Relaxed crystal structures

Cr2SiO4 (C2/c), relaxed in r2SCAN+U:
{"group": "C2/c", "cell": {"a": 9.573, "b": 5.266, "c": 6.31, "beta": 91.9}, "sites": [["Cr", "8f", 0.2157, 0.2347, 0.2432], ["Si", "4e", 0, 0.739, 0.25], ["O", "8f", 0.1131, 0.4457, 0.634], ["O", "8f", 0.1158, 0.074, 0.8725]]}
